Relaxed structures from a DFT study of a free-standing (001) film of 6 cation layers cut from non-polar orthorhombic (Pbcn) Hf0.5Zr0.5O2; indexed on a 5.0 × 5.7 × 5.2 Å cell, Hf and Zr in alternate planes, bare

They can include metastable forms, forms that only their symmetry keeps from distorting, and reference structures, such as a clean host or a free molecule. Many lattices were held, and may come from another functional. Learned potentials proposed many of the starting structures, and made any amorphous part.

A film (6 Hf, 24 O and 6 Zr atoms), relaxed in r2SCAN+rVV10:
36
Lattice="4.9509 0 0 0 5.6926 0 0 0 28.7" pbc="T T F"
O 3.52 2.474 6.988
O 3.398 5.328 6.979
Zr 2.417 3.874 7.835
Hf 4.492 1.023 7.881
O 1.131 2.226 8.624
O 0.784 5.092 8.648
O 3.594 0.722 9.613
O 3.285 3.565 9.613
Zr 2.102 1.879 10.426
Hf 4.736 4.736 10.419
O 0.828 0.621 11.381
O 1.05 3.48 11.351
O 3.563 5.115 12.12
O 3.265 2.268 12.15
Hf 4.599 1.053 13.057
Zr 2.207 3.932 13.068
O 1.01 2.282 13.947
O 0.809 5.137 13.982
O 3.485 0.555 14.718
O 3.284 3.41 14.753
Zr 2.087 1.76 15.632
Hf 4.646 4.639 15.643
O 1.029 3.424 16.549
O 0.731 0.577 16.58
O 3.244 2.212 17.349
O 3.466 5.07 17.319
Hf 4.508 0.955 18.281
Zr 2.192 3.813 18.274
O 1.009 2.127 19.087
O 0.701 4.97 19.087
O 3.51 0.599 20.052
O 3.164 3.466 20.076
Hf 4.752 4.669 20.819
Zr 1.877 1.817 20.865
O 0.895 0.364 21.721
O 0.775 3.219 21.712
